Relaxed surfaces of CuSb2 (Pnnm)

Miller indices refer to the conventional cell with roughly a = 5.3 Å, b = 6.5 Å, c = 4.0 Å. A slab's termination, or an adsorbate's site, needn't be the most stable one. Unless it was free, the lattice is the bulk crystal's, which may come from another functional.

A (101) slab (10 Cu and 20 Sb atoms), relaxed in r2SCAN:
30
Lattice="6.6493 0 0 0 6.4927 0 0 0 28.5298" pbc="T T F"
Sb 2.33 4.16 7.497
Sb 5.654 5.579 7.497
Cu 3.337 0.003 8.105
Cu 0.013 3.244 8.105
Sb 0.98 0.864 8.538
Sb 4.304 2.382 8.538
Sb 0.978 4.116 10.417
Sb 4.303 5.623 10.417
Cu 1.807 0.004 11.004
Cu 5.132 3.242 11.004
Sb 6.085 0.953 11.785
Sb 2.76 2.293 11.785
Sb 4.992 4.141 13.556
Sb 1.667 5.598 13.556
Cu 5.91 0 14.265
Cu 2.586 3.246 14.265
Sb 3.504 0.895 14.973
Sb 0.18 2.352 14.973
Sb 2.411 4.2 16.745
Sb 5.736 5.539 16.745
Cu 0.039 3.25 17.525
Cu 3.364 6.489 17.525
Sb 0.869 0.87 18.113
Sb 4.194 2.377 18.113
Sb 0.867 4.111 19.992
Sb 4.192 5.628 19.992
Cu 5.159 3.249 20.425
Cu 1.834 6.49 20.425
Sb 6.167 0.914 21.032
Sb 2.842 2.333 21.032

A (120) slab (20 Cu and 40 Sb atoms), relaxed in r2SCAN:
60
Lattice="8.0933 0 0 0 12.3897 0 0 0 28.1044" pbc="T T F"
Sb 2.023 11.282 8.139
Sb 6.07 11.251 8.119
Sb 0.012 4.758 8.235
Sb 4.035 4.758 8.235
Sb 6.07 8.224 8.44
Sb 2.023 8.154 8.468
Cu 0.021 9.793 8.583
Cu 4.026 9.793 8.583
Sb 4.416 1.978 8.795
Sb 7.724 1.978 8.795
Cu 2.023 1.468 9.581
Cu 6.07 4.824 9.844
Cu 2.023 4.432 9.852
Sb 0.045 8.477 10.858
Sb 4.002 8.477 10.858
Sb 2.023 11.634 11.018
Sb 6.07 11.719 10.983
Sb 0.065 5.567 11.151
Sb 3.982 5.567 11.151
Cu 0.021 1.028 11.384
Cu 4.025 1.028 11.384
Sb 6.07 2.7 11.512
Sb 2.023 2.73 11.879
Cu 6.07 9.566 12.511
Cu 2.023 9.488 12.579
Sb 6.07 7.186 13.628
Sb 2.023 7.229 13.848
Sb 0.024 0.813 14.023
Sb 4.022 0.813 14.023
Cu 0 5.585 14.052
Cu 4.047 5.585 14.052
Sb 4.071 10.357 14.081
Sb 8.069 10.357 14.081
Sb 6.07 3.941 14.256
Sb 2.023 3.984 14.476
Cu 6.07 1.682 15.525
Cu 2.023 1.604 15.593
Sb 6.07 8.44 16.226
Sb 2.023 8.47 16.593
Cu 4.068 10.142 16.721
Cu 8.072 10.142 16.721
Sb 4.111 5.603 16.953
Sb 8.029 5.603 16.953
Sb 2.023 11.841 17.122
Sb 6.07 11.926 17.086
Sb 4.091 2.693 17.246
Sb 8.049 2.693 17.246
Cu 2.023 6.346 18.26
Cu 6.07 6.738 18.253
Cu 6.07 9.702 18.523
Sb 0.37 9.191 19.31
Sb 3.677 9.191 19.31
Cu 4.067 1.377 19.522
Cu 8.073 1.377 19.522
Sb 6.07 3.016 19.636
Sb 2.023 2.946 19.665
Sb 4.058 6.412 19.869
Sb 8.082 6.412 19.869
Sb 2.023 12.309 19.985
Sb 6.07 12.278 19.966

A (120) slab (28 Cu and 56 Sb atoms), relaxed in r2SCAN:
84
Lattice="8.0933 0 0 0 12.3897 0 0 0 33.6342" pbc="T T F"
Sb 2.023 11.118 8.182
Sb 6.07 11.15 8.2
Sb 0.032 4.831 8.315
Sb 4.015 4.831 8.315
Sb 6.07 8.109 8.564
Sb 4.356 2.004 8.698
Sb 7.784 2.004 8.698
Sb 2.023 8.038 8.658
Cu 0.007 9.651 8.674
Cu 4.039 9.651 8.674
Cu 2.023 1.214 9.448
Cu 6.07 5.345 9.799
Cu 2.023 5.078 9.952
Sb 6.07 11.773 11.032
Sb 6.07 2.691 11.118
Sb 0.011 8.642 11.085
Sb 4.036 8.642 11.085
Sb 2.023 11.6 11.079
Cu 0.066 1.042 11.288
Cu 3.981 1.042 11.288
Sb 4.07 5.763 11.317
Sb 8.07 5.763 11.317
Sb 2.023 2.853 11.531
Cu 2.023 9.554 12.722
Cu 6.07 9.648 12.671
Sb 0.018 0.885 13.91
Sb 4.028 0.885 13.91
Cu 4.067 5.633 13.999
Cu 8.073 5.633 13.999
Sb 2.023 7.314 14.003
Sb 6.07 7.373 13.967
Sb 6.07 3.944 14.203
Sb 0 10.412 14.216
Sb 4.047 10.412 14.216
Sb 2.023 3.951 14.263
Cu 6.07 1.635 15.431
Cu 2.023 1.608 15.455
Sb 4.083 5.329 16.624
Sb 8.057 5.329 16.624
Sb 2.023 8.316 16.732
Sb 6.07 8.345 16.695
Cu 0 10.079 16.817
Cu 4.047 10.079 16.817
Sb 2.023 11.813 16.94
Sb 6.07 11.841 16.902
Sb 0.037 2.439 17.011
Sb 4.01 2.439 17.011
Cu 2.023 6.132 18.203
Cu 6.07 6.16 18.179
Sb 2.023 3.824 19.432
Sb 6.07 3.817 19.371
Sb 0 9.745 19.418
Sb 4.046 9.745 19.418
Sb 6.07 0.454 19.631
Cu 0.02 2.135 19.636
Cu 4.027 2.135 19.636
Sb 2.023 0.395 19.668
Sb 4.065 6.882 19.724
Sb 8.075 6.882 19.724
Cu 6.07 10.603 20.912
Cu 2.023 10.509 20.963
Sb 6.07 4.914 22.103
Sb 0.023 2.004 22.318
Sb 4.024 2.004 22.318
Cu 4.113 6.726 22.346
Cu 8.027 6.726 22.346
Sb 2.023 5.076 22.516
Sb 4.058 11.516 22.549
Sb 8.082 11.516 22.549
Sb 2.023 8.384 22.602
Sb 6.07 8.557 22.555
Cu 6.07 2.689 23.682
Cu 2.023 2.422 23.836
Cu 6.07 6.554 24.186
Sb 0.309 5.763 24.936
Sb 3.737 5.763 24.936
Cu 4.054 10.506 24.96
Cu 8.086 10.506 24.96
Sb 6.07 12.119 24.976
Sb 2.023 12.048 25.07
Sb 4.079 2.936 25.319
Sb 8.061 2.936 25.319
Sb 2.023 9.007 25.434
Sb 6.07 9.039 25.453

A (100) slab (12 Cu and 24 Sb atoms), relaxed in r2SCAN with the first 12 atoms held:
36
Lattice="6.4927 0 0 0 8.0933 0 0 0 28.9534" pbc="T T F"
Cu 3.246 2.023 12.416
Cu 3.246 6.07 12.416
Sb 5.604 2.023 13.571
Sb 5.604 6.07 13.571
Sb 2.357 0 13.899
Sb 2.357 4.047 13.899
Cu 0 0 15.054
Cu 0 4.047 15.054
Sb 4.135 0 16.209
Sb 4.135 4.047 16.209
Sb 0.889 2.023 16.537
Sb 0.889 6.07 16.537
Sb 2.204 4.055 8.364
Sb 2.204 8.085 8.364
Sb 5.5 2.023 8.508
Sb 5.506 6.07 8.488
Cu 3.129 2.023 9.687
Cu 3.141 6.07 9.697
Cu 0.07 4.049 9.8
Cu 0.07 8.091 9.8
Sb 4.243 0.002 10.881
Sb 4.243 4.044 10.881
Sb 0.886 2.023 11.183
Sb 0.892 6.07 11.184
Cu 3.195 6.07 17.646
Cu 3.223 2.023 17.702
Sb 5.518 6.07 18.732
Sb 5.58 2.023 18.818
Sb 2.427 4.077 19.498
Sb 2.427 8.063 19.498
Cu 6.334 4.092 20.195
Cu 6.334 8.048 20.195
Sb 1.02 2.023 21.328
Sb 1.007 6.07 21.481
Sb 4.229 4.621 21.714
Sb 4.229 7.519 21.714

A (031) slab (12 Cu and 24 Sb atoms), relaxed in r2SCAN:
36
Lattice="5.2761 0 0 0 13.7671 0 0 0 25.7306" pbc="T T F"
Sb 0.724 5.268 7.425
Sb 0 10.072 7.718
Sb 4.025 12.542 8.421
Sb 3.503 4.85 8.805
Cu 1.348 12.029 8.897
Sb 1.502 0.943 9.046
Sb 1.537 7.614 9.04
Cu 3.047 10.122 9.147
Cu 0.226 3.227 9.162
Sb 3.956 1.633 10.588
Sb 4.487 8.468 10.617
Cu 2.961 6.326 10.931
Cu 0.2 13.249 10.881
Sb 1.425 4.15 11.261
Sb 1.79 11.031 11.251
Sb 4.4 5.056 12.745
Sb 4.108 11.932 12.724
Cu 0.268 9.653 12.806
Cu 2.906 2.848 12.925
Sb 1.47 0.569 13.006
Sb 1.762 7.445 12.986
Sb 4.428 1.47 14.48
Sb 4.063 8.351 14.47
Cu 0.323 6.175 14.8
Cu 2.838 13.019 14.85
Sb 1.849 4.033 15.114
Sb 1.318 10.868 15.142
Cu 0.409 2.379 16.584
Cu 2.865 9.274 16.569
Sb 4.175 4.887 16.69
Sb 4.14 11.558 16.684
Cu 3.986 0.472 16.834
Sb 0.865 7.651 16.926
Sb 1.387 13.726 17.309
Sb 2.638 2.429 18.013
Sb 3.362 7.233 18.306

A (100) slab (12 Cu and 24 Sb atoms), relaxed in r2SCAN:
36
Lattice="4.0467 0 0 0 12.9853 0 0 0 30.1084" pbc="T T F"
Sb 0 2.616 8.519
Sb 2.023 4.897 8.457
Sb 0 8.503 8.458
Sb 2.023 12.135 8.61
Cu 2.023 9.679 9.633
Cu 0 6.328 9.797
Cu 0 0.282 9.855
Sb 0 10.8 10.846
Sb 0 4.069 10.968
Sb 2.023 7.424 11.065
Sb 2.023 0.939 11.322
Cu 2.023 9.695 12.398
Cu 2.023 3.25 12.541
Sb 2.023 12.064 13.538
Sb 2.023 5.628 13.561
Sb 0 8.798 13.854
Sb 0 2.386 14.012
Cu 0 0 15.054
Cu 0 6.493 15.054
Sb 0 10.599 16.097
Sb 0 4.188 16.254
Sb 2.023 7.358 16.547
Sb 2.023 0.921 16.57
Cu 2.023 9.735 17.567
Cu 2.023 3.29 17.711
Sb 2.023 12.046 18.786
Sb 2.023 5.562 19.044
Sb 0 8.916 19.141
Sb 0 2.185 19.263
Cu 0 6.657 20.312
Cu 0 12.704 20.254
Cu 2.023 3.306 20.475
Sb 2.023 0.85 21.498
Sb 0 10.37 21.59
Sb 0 4.482 21.65
Sb 2.023 8.088 21.652

A (121) slab (10 Cu and 20 Sb atoms), relaxed in r2SCAN with the first 12 atoms held:
30
Lattice="6.6493 0 0 -1.7238 9.1322 0 0 0 24.6949" pbc="T T F"
Sb 5.103 3.54 10.456
Cu 1.724 0.1 10.581
Cu 0.862 4.666 10.581
Sb 3.27 5.792 10.706
Sb 5.965 0.238 11.706
Sb -0.055 6.836 11.739
Sb 2.64 1.282 12.738
Cu 5.048 2.408 12.864
Cu 4.187 6.974 12.864
Sb 0.807 3.534 12.989
Sb 4.132 4.578 14.022
Sb 1.778 7.112 13.989
Sb -0.252 1.7 7.067
Sb 4.652 4.939 7.596
Sb 0.849 5.7 8.13
Cu 4.242 2.455 8.281
Sb -1.177 8.45 8.412
Cu 3.308 6.987 8.461
Sb 1.706 2.964 8.686
Sb 4.096 0.087 9.396
Cu 2.336 0.074 15.016
Cu 1.783 4.764 15.108
Sb 4.81 8.238 15.071
Sb 5.225 1.654 15.392
Cu 1.179 2.33 15.432
Sb -0.543 4.495 16.216
Cu 5.129 6.743 17.096
Sb 2.934 1.663 17.159
Sb 2.744 5.922 17.204
Sb 0.715 7.966 17.38

A (021) slab (20 Cu and 40 Sb atoms), relaxed in r2SCAN:
60
Lattice="5.2761 0 0 0 20.7515 0 0 0 26.941" pbc="T T F"
Sb 1.042 18.306 7.415
Sb 1.012 8.243 7.797
Sb 3.941 16.755 7.886
Sb 4.196 6.325 8.024
Sb 1.343 1.963 8.693
Cu 5.173 4.073 8.722
Sb 0.815 12.356 8.769
Cu 4.788 14.542 8.845
Sb 3.974 20.2 8.851
Sb 4.282 9.905 8.956
Cu 1.294 20.179 9.127
Cu 2.731 7.736 9.734
Cu 2.596 18.055 9.702
Sb 3.6 2.784 10.25
Sb 1.253 5.61 10.205
Sb 1.158 15.913 10.231
Sb 3.292 13.081 10.341
Cu 5.263 0.832 10.84
Cu 5.156 11.265 11.028
Sb 1.467 9.194 11.545
Sb 4.223 6.611 11.59
Sb 4.111 16.961 11.593
Sb 1.55 19.503 11.642
Cu 2.74 4.457 12.182
Cu 2.592 14.853 12.248
Sb 1.219 2.336 12.7
Sb 1.048 12.759 12.823
Sb 3.881 20.668 12.888
Sb 3.746 10.271 13.007
Cu 0 8.126 13.471
Cu 0 18.501 13.471
Sb 1.53 5.98 13.934
Sb 4.229 3.492 14.118
Sb 1.395 16.335 14.053
Sb 4.058 13.915 14.241
Cu 2.684 1.399 14.693
Cu 2.536 11.794 14.759
Sb 3.726 17.5 15.299
Sb 1.165 20.042 15.348
Sb 3.809 7.058 15.396
Sb 1.053 9.64 15.351
Cu 0.12 4.986 15.913
Cu 0.013 15.419 16.101
Sb 1.984 3.17 16.6
Sb 4.118 0.338 16.71
Sb 4.023 10.641 16.736
Sb 1.676 13.467 16.691
Cu 2.545 8.515 17.207
Cu 2.68 18.947 17.239
Cu 3.982 16.824 17.814
Sb 0.994 6.346 17.985
Cu 0.488 1.709 18.096
Sb 1.303 16.803 18.09
Sb 4.461 3.895 18.172
Cu 0.104 12.178 18.219
Sb 3.933 14.288 18.248
Sb 1.08 9.926 18.917
Sb 4.264 8.008 19.144
Sb 1.336 20.247 19.055
Sb 4.235 18.696 19.526

A (311) slab (28 Cu and 56 Sb atoms), relaxed in r2SCAN with the first 30 atoms held:
84
Lattice="7.6505 0 0 2.4583 23.1502 0 0 0 25.2999" pbc="T T F"
Sb 3.685 1.086 10.625
Sb 4.915 12.661 10.625
Cu 2.914 11.024 11.085
Cu 4.143 22.6 11.085
Sb 8.564 9.388 11.544
Sb 9.793 20.963 11.544
Sb 4.739 9.239 11.836
Sb 5.968 20.814 11.836
Sb 5.37 4.292 11.898
Cu 1.229 6.765 11.867
Sb 6.599 15.867 11.898
Cu 2.458 18.34 11.867
Sb 1.545 4.142 12.19
Sb 2.774 15.717 12.19
Cu 7.195 2.506 12.65
Cu 8.424 14.081 12.65
Sb 5.194 0.87 13.11
Sb 6.423 12.445 13.11
Sb 1.369 0.72 13.402
Cu 6.739 9.822 13.433
Sb 2.598 12.295 13.402
Cu 7.968 21.397 13.433
Sb 3.23 7.349 13.464
Sb 4.459 18.924 13.464
Sb 7.055 7.199 13.756
Sb 8.284 18.774 13.756
Cu 5.054 5.563 14.215
Cu 6.284 17.138 14.215
Sb 3.054 3.926 14.675
Sb 4.283 15.501 14.675
Sb 3.309 0.332 7.313
Sb 2.092 17.689 7.356
Sb 6.781 17.74 7.625
Sb 1.459 7.928 7.727
Sb 2.97 14.888 8.238
Sb 1.844 2.644 8.268
Sb 6.265 14.365 8.384
Sb 5.415 3.111 8.706
Cu 8.296 15.904 8.743
Cu 5.41 0.493 8.775
Sb 3.392 9.704 8.778
Sb 4.486 21.284 8.842
Cu 6.805 11.925 9.042
Sb 8.279 21.149 8.966
Sb 7.062 9.436 9.073
Cu 2.519 19.427 9.221
Cu 6.325 19.574 9.561
Cu 5.059 7.887 9.653
Sb 2.907 6.438 9.796
Sb 7.637 1.094 9.87
Sb 8.74 13.436 9.904
Sb 4.379 17.857 10.033
Cu 7.433 3.601 10.334
Cu 3.338 3.667 10.283
Sb 6.869 6.147 10.275
Cu 4.602 15.242 10.325
Sb 8.019 17.856 10.43
Sb 1.178 10.307 14.87
Cu 3.401 1.345 15.017
Cu 6.957 1.411 14.965
Cu 4.595 12.921 14.975
Sb 9.979 22.016 15.025
Sb 4.819 10.305 15.266
Sb 6.753 3.918 15.429
Sb 8.108 14.726 15.396
Sb 6.29 21.724 15.504
Cu 4.138 20.276 15.647
Cu 2.873 8.589 15.739
Cu 6.679 8.735 16.079
Sb 2.136 18.727 16.227
Sb 0.919 7.013 16.333
Cu 2.393 16.237 16.257
Cu 1.329 4.519 16.525
Sb 4.712 6.878 16.458
Sb 5.805 18.458 16.522
Sb 1.324 1.901 16.594
Cu 8.552 12.258 16.557
Sb 2.933 13.797 16.916
Sb 4.896 2.368 17.031
Sb 6.228 13.274 17.062
Sb 7.739 20.234 17.573
Sb 2.416 10.423 17.675
Sb 7.105 10.473 17.944
Sb 3.43 4.68 17.987

A (121) slab (10 Cu and 20 Sb atoms), relaxed in r2SCAN with the first 10 atoms held:
30
Lattice="6.6493 0 0 -1.7238 9.1322 0 0 0 25.6945" pbc="T T F"
Sb 5.103 3.54 11.58
Cu 1.724 0.1 11.706
Cu 0.862 4.666 11.706
Sb 3.27 5.792 11.831
Sb 5.965 0.238 12.831
Sb -0.055 6.836 12.864
Sb 2.64 1.282 13.863
Cu 5.048 2.408 13.989
Cu 4.187 6.974 13.989
Sb 0.807 3.534 14.114
Sb -0.126 1.639 7.632
Sb 2.515 8.992 7.855
Sb 5.258 4.125 8.057
Cu 1.935 0.77 8.942
Sb 0.941 5.472 9.23
Cu 4.441 2.086 9.484
Cu 3.294 6.94 9.45
Sb -0.863 7.655 9.674
Sb 2.102 2.585 10.75
Sb 2.338 8.916 10.773
Sb 4.056 4.572 15.143
Sb 1.848 7.132 15.385
Sb -1.346 8.066 16.135
Cu 2.572 0.282 16.24
Cu 1.699 4.489 16.27
Cu -0.582 3.448 16.369
Sb 5.051 1.126 16.525
Sb 1.424 2.212 17.518
Sb 5.298 5.602 17.745
Sb 2.467 6.083 18.071

A (032) slab (28 Cu and 56 Sb atoms), relaxed in r2SCAN with the first 30 atoms held:
84
Lattice="5.2761 0 0 0 35.5527 0 0 0 24.6261" pbc="T T F"
Sb 4.121 7.764 10.703
Sb 4.121 25.54 10.703
Cu 0 1.979 10.835
Cu 0 19.756 10.835
Sb 1.155 13.971 10.967
Sb 1.155 31.748 10.967
Sb 3.793 11.517 11.442
Sb 3.793 29.293 11.442
Cu 2.638 5.732 11.574
Cu 2.638 23.509 11.574
Sb 1.483 17.724 11.706
Sb 1.483 35.501 11.706
Sb 4.121 15.27 12.181
Sb 4.121 33.046 12.181
Cu 0 9.486 12.313
Cu 0 27.262 12.313
Sb 1.155 3.701 12.445
Sb 1.155 21.478 12.445
Sb 3.793 1.247 12.92
Sb 3.793 19.023 12.92
Cu 2.638 13.239 13.052
Cu 2.638 31.015 13.052
Sb 1.483 7.454 13.184
Sb 1.483 25.231 13.184
Sb 4.121 5 13.659
Sb 4.121 22.776 13.659
Cu 0 16.992 13.791
Cu 0 34.768 13.791
Sb 1.155 11.208 13.923
Sb 1.155 28.984 13.923
Sb 0.17 34.39 7.196
Sb 1.795 30.574 7.323
Sb 1.684 12.654 7.442
Sb 2.229 2.48 7.843
Sb 2.238 19.833 7.823
Sb 3.681 10.649 7.896
Sb 1.162 17.111 7.944
Sb 3.673 28.512 7.941
Sb 3.705 14.354 8.494
Sb 3.895 32.276 8.521
Cu 2.607 8.53 8.822
Cu 2.607 26.318 8.823
Sb 3.897 0.392 9.046
Cu 1.255 0.273 9.128
Sb 4.089 18.138 9.253
Cu 5.275 30.15 9.286
Sb 1.143 6.522 9.449
Cu 5.157 12.32 9.357
Sb 1.148 24.229 9.46
Sb 3.961 3.968 9.7
Cu 1.445 21.538 9.718
Cu 1.338 3.946 9.842
Sb 4.052 21.868 9.899
Sb 1.481 10.402 10.098
Cu 2.547 16.085 10.055
Sb 1.494 28.181 10.112
Cu 2.603 33.811 10.141
Cu 2.673 2.936 14.485
Sb 3.782 8.566 14.514
Sb 3.796 26.345 14.528
Cu 2.729 20.663 14.571
Sb 1.224 14.88 14.728
Cu 3.938 32.802 14.784
Cu 3.832 15.209 14.908
Sb 1.315 32.779 14.927
Sb 4.128 12.518 15.166
Sb 4.133 30.226 15.177
Cu 0.001 6.597 15.34
Cu 0.119 24.427 15.269
Sb 1.187 18.61 15.373
Cu 4.021 0.922 15.498
Sb 1.379 0.803 15.58
Cu 2.669 10.43 15.803
Cu 2.669 28.218 15.804
Sb 1.381 4.471 16.105
Sb 1.572 22.394 16.132
Sb 1.603 8.235 16.685
Sb 4.115 19.636 16.682
Sb 1.595 26.098 16.73
Sb 3.038 16.914 16.803
Sb 3.047 34.268 16.783
Sb 3.592 24.094 17.184
Sb 3.482 6.174 17.303
Sb 5.106 2.358 17.43

A (201) slab (20 Cu and 40 Sb atoms), relaxed in r2SCAN:
60
Lattice="9.6612 0 0 0 12.9853 0 0 0 25.3297" pbc="T T F"
Sb 6.983 1.193 7.269
Sb 8.428 6.713 7.542
Sb 8.804 3.923 8.085
Sb 4.08 2.163 8.264
Sb 4.093 8.682 8.313
Sb 8.716 10.684 8.415
Cu 6.356 9.693 8.541
Cu 6.33 3.301 8.613
Sb 5.785 12.144 8.964
Sb 6.087 5.804 9.065
Cu 8.176 0.153 9.361
Cu 3.358 0.001 9.516
Cu 3.385 6.532 9.481
Sb 0.824 7.302 9.509
Sb 0.971 0.948 9.687
Sb 2.823 10.497 10.147
Sb 2.898 4.107 10.167
Cu 0.308 3.362 10.427
Cu 0.349 9.646 10.527
Sb 7.509 8.855 10.631
Sb 7.493 2.406 10.742
Sb 9.338 11.988 11.449
Sb 9.271 5.589 11.49
Cu 6.779 6.48 11.503
Cu 6.759 12.958 11.527
Sb 4.313 0.95 11.741
Sb 4.292 7.382 11.763
Sb 6.115 10.636 12.436
Sb 1.222 2.2 12.62
Cu 3.644 3.246 12.665
Sb 6.066 4.292 12.709
Cu 3.644 9.739 12.665
Sb 1.173 8.842 12.893
Sb 2.976 5.543 13.588
Sb 2.997 12.096 13.566
Cu 0.51 0.013 13.827
Sb 7.679 0.903 13.84
Cu 0.529 6.52 13.802
Sb 7.612 7.49 13.88
Sb 9.456 4.087 14.587
Sb 9.44 10.623 14.698
Cu 6.939 9.832 14.803
Cu 6.98 3.131 14.902
Sb 4.391 2.386 15.163
Sb 4.465 8.981 15.182
Sb 6.317 5.545 15.643
Cu 3.931 6.492 15.814
Sb 6.464 12.176 15.82
Cu 3.903 12.946 15.848
Cu 8.774 6.34 15.969
Sb 1.202 0.689 16.265
Sb 1.504 7.334 16.366
Cu 0.958 3.191 16.716
Cu 0.933 9.785 16.789
Sb 8.234 8.794 16.914
Sb 3.196 10.796 17.016
Sb 3.208 4.329 17.066
Sb 8.146 2.57 17.245
Sb 8.522 12.765 17.787
Sb 0.306 5.3 18.061

A (122) slab (28 Cu and 56 Sb atoms), relaxed in r2SCAN:
84
Lattice="11.3016 0 0 2.8979 15.0241 0 0 0 25.7097" pbc="T T F"
Sb 0.466 0.705 7.596
Sb 5.358 13.547 7.726
Sb 4.784 9.705 7.842
Sb 2.322 11.41 7.752
Sb 3.115 1.661 8.032
Sb 4.416 5.211 7.961
Sb 11.945 4.567 8.179
Sb 2.838 7.623 8.291
Cu 9.299 10.366 8.44
Cu 7.762 3.071 8.523
Cu 3.017 13.58 8.935
Cu 7.345 14.674 8.948
Cu 5.482 7.428 9.052
Sb 6.717 0.927 9.216
Sb 7.982 8.426 9.313
Sb 7.035 5.303 9.436
Sb 11.612 10.284 9.443
Sb 10.085 2.927 9.524
Sb 8.524 12.484 9.541
Cu 2.83 3.869 9.59
Sb 10.512 6.576 9.738
Cu 4.238 11.482 9.675
Sb 11.843 14.085 9.691
Cu 10.974 0.624 10.458
Cu 12.59 8.072 10.47
Sb 5.084 3.813 11.015
Sb 6.434 11.266 11.086
Cu 10.742 12.195 11.109
Sb 1.843 2.018 11.153
Cu 9.336 4.8 11.282
Sb 2.192 5.776 11.261
Sb 3.164 9.702 11.443
Sb 3.63 13.407 11.438
Sb 3.957 0.109 11.468
Sb 5.28 7.755 11.632
Cu 6.218 1.437 11.733
Cu 7.568 9.005 11.876
Sb 8.158 2.956 12.711
Sb 9.691 10.372 12.683
Sb 8.573 6.774 12.806
Sb 10.181 14.205 12.77
Sb 11.423 4.629 12.903
Cu 4.347 5.701 12.855
Sb 12.713 12.222 12.94
Cu 5.796 13.213 12.855
Sb 10.304 1.031 13.027
Sb 11.838 8.446 12.999
Cu 1.126 2.398 13.833
Cu 2.475 9.965 13.976
Sb 3.414 3.647 14.077
Sb 4.737 11.294 14.242
Sb 5.53 1.701 14.267
Sb 7.962 13.02 14.272
Sb 6.502 5.626 14.449
Cu 10.659 6.603 14.427
Sb 2.259 0.137 14.624
Sb 6.851 9.384 14.557
Cu 12.151 14.231 14.6
Sb 3.61 7.589 14.695
Cu 7.405 3.331 15.24
Cu 9.021 10.779 15.251
Sb 9.483 4.827 15.972
Sb 11.05 12.341 16.019
Cu 7.354 14.945 16.034
Cu 5.863 7.534 16.12
Sb 9.91 8.476 16.186
Sb 3.067 13.943 16.169
Sb 8.383 1.118 16.267
Sb 1.659 6.1 16.274
Sb 0.712 2.977 16.396
Sb 13.279 10.476 16.494
Cu 3.211 3.975 16.658
Cu 4.246 11.752 16.761
Cu 8.575 12.846 16.775
Cu 12.233 8.332 17.187
Cu 10.696 1.036 17.269
Sb 5.855 3.779 17.419
Sb 8.05 6.835 17.531
Sb 4.278 6.192 17.748
Sb 5.578 9.741 17.678
Sb 3.909 1.698 17.867
Sb 6.234 12.88 17.983
Sb 9.27 15.016 17.958
Sb 8.228 10.697 18.114
